Relaxed structures: Fm-3m ScSe(100) on Immm Li2PdO2(001)

3 cells of ScSe(100) on 4 of Li2PdO2(001), with [011] along [010]; the film is strained by +3.3% and −3.2% in the plane and +0.2% along its normal. The learned potential PET-MAD placed the film on the substrate, for up to three pairs of terminations. DFT then relaxed up to 6 Å on each side of the interface, with the rest of the substrate held and the rest of the film rigid, and the same atoms of each slab alone.

The interface (40 Li, 40 O, 20 Pd, 15 Sc and 15 Se atoms), relaxed in r2SCAN+rVV10:
130
Lattice="0 3.7321 0 -11.9538 0 0 0 0 48" pbc="T T F"
Li -10.466 1.86 6.633
Li -7.477 1.86 6.633
Li -4.489 1.86 6.633
Li -1.5 1.86 6.633
O -10.462 3.725 6.764
O -7.473 3.725 6.764
O -4.485 3.725 6.764
O -1.496 3.725 6.764
Pd -8.966 3.728 8.118
Pd -5.977 3.728 8.118
Pd -2.989 3.728 8.118
Pd 0 3.728 8.118
O -10.46 3.729 9.519
O -7.472 3.729 9.519
O -4.484 3.729 9.519
O -1.495 3.729 9.519
Li -10.461 1.862 9.986
Li -7.472 1.862 9.986
Li -4.484 1.862 9.986
Li -1.495 1.862 9.986
Li -11.951 3.729 10.869
Li -8.963 3.729 10.869
Li -5.975 3.729 10.869
Li -2.986 3.729 10.869
O -8.965 1.863 11.324
O -5.977 1.863 11.324
O -2.988 1.863 11.324
O 0 1.863 11.324
Pd -10.46 1.866 12.705
Pd -7.471 1.866 12.705
Pd -4.483 1.866 12.705
Pd -1.494 1.866 12.705
O -8.965 1.866 14.092
O -5.977 1.866 14.092
O -2.988 1.866 14.092
O 0 1.866 14.092
Li -8.965 0 14.539
Li -5.977 0 14.539
Li -2.988 0 14.539
Li 0 0 14.539
Li -10.46 1.866 15.452
Li -7.471 1.866 15.452
Li -4.483 1.866 15.452
Li -1.494 1.866 15.452
O -10.46 0 15.898
O -7.471 0 15.898
O -4.483 0 15.898
O -1.494 0 15.898
Pd -8.965 0 17.285
Pd -5.977 0 17.285
Pd -2.988 0 17.285
Pd 0 0 17.285
O -10.46 0 18.672
O -7.471 0 18.672
O -4.483 0 18.672
O -1.494 0 18.672
Li -10.46 1.866 19.118
Li -7.471 1.866 19.118
Li -4.483 1.866 19.118
Li -1.494 1.866 19.118
Li -8.965 0 20.031
Li -5.977 0 20.031
Li -2.988 0 20.031
Li 0 0 20.031
O -8.965 1.866 20.477
O -5.977 1.866 20.477
O -2.988 1.866 20.477
O 0 1.866 20.477
Pd -10.46 1.866 21.864
Pd -7.471 1.866 21.864
Pd -4.483 1.866 21.864
Pd -1.494 1.866 21.864
O -6.001 1.864 23.2
O -8.972 1.864 23.254
O -2.939 1.866 23.261
O -0.01 1.866 23.305
Li -5.98 3.73 23.579
Li -8.925 3.73 23.664
Li -2.951 0 23.792
Li -0.002 0 23.816
Li -7.41 1.863 24.538
Li -4.467 1.864 24.491
Li -10.426 1.865 24.595
O -4.519 3.729 24.726
Li -1.552 1.867 24.811
O -7.446 3.728 25.006
O -10.405 3.73 25.165
O -1.498 0.002 25.476
Pd -5.63 0.002 26.295
Pd -8.807 0.002 26.438
Pd -11.789 0.006 26.712
Pd -3.041 0.009 26.935
Li -6.998 1.871 27.602
O -7.288 0.006 27.835
O -10.025 0.008 28.075
Li -10.551 1.873 28.126
Li -4.355 1.88 28.09
Li -1.505 1.882 28.203
O -0.8 0.019 28.61
O -4.211 0.015 28.654
Sc -8.526 0.008 29.416
Sc -4.556 0.013 30.476
Sc -0.503 0.014 30.457
Se -6.577 1.878 30.611
Se -10.459 1.879 30.736
Se -2.519 1.88 30.826
Se -8.506 0.013 33.415
Se -4.544 0.013 33.401
Se -0.523 0.013 33.418
Sc -6.565 1.879 33.421
Sc -10.451 1.879 33.466
Sc -2.524 1.879 33.52
Sc -8.508 0.015 36.171
Sc -4.524 0.015 36.171
Sc -0.539 0.015 36.171
Se -10.501 1.881 36.171
Se -6.516 1.881 36.171
Se -2.531 1.881 36.171
Se -8.512 0.007 38.821
Se -4.527 0.007 38.821
Se -0.542 0.007 38.821
Sc -10.502 1.872 38.963
Sc -6.517 1.872 38.963
Sc -2.533 1.872 38.963
Sc -8.511 0.006 41.388
Sc -4.526 0.006 41.388
Sc -0.541 0.006 41.388
Se -10.503 1.872 41.742
Se -6.518 1.872 41.742
Se -2.534 1.872 41.742

The strained slab of Fm-3m ScSe(100) alone (15 Sc and 15 Se atoms), relaxed in r2SCAN+rVV10:
30
Lattice="0 3.7321 0 -11.9538 0 0 0 0 25.6" pbc="T T F"
Se -10.868 1.957 7.128
Se -6.883 1.957 7.128
Se -2.899 1.957 7.128
Sc -8.876 0.091 7.599
Sc -4.891 0.091 7.599
Sc -0.906 0.091 7.599
Sc -10.867 1.957 9.93
Sc -6.883 1.957 9.93
Sc -2.898 1.957 9.93
Se -8.875 0.091 10.168
Se -4.89 0.091 10.168
Se -0.906 0.091 10.168
Sc -8.873 0.094 12.804
Sc -4.889 0.094 12.804
Sc -0.904 0.094 12.804
Se -10.866 1.96 12.804
Se -6.881 1.96 12.804
Se -2.897 1.96 12.804
Se -8.877 0.086 15.454
Se -4.892 0.086 15.454
Se -0.908 0.086 15.454
Sc -10.867 1.951 15.596
Sc -6.882 1.951 15.596
Sc -2.898 1.951 15.596
Sc -8.876 0.086 18.021
Sc -4.891 0.086 18.021
Sc -0.906 0.086 18.021
Se -10.868 1.951 18.376
Se -6.883 1.951 18.376
Se -2.899 1.951 18.376
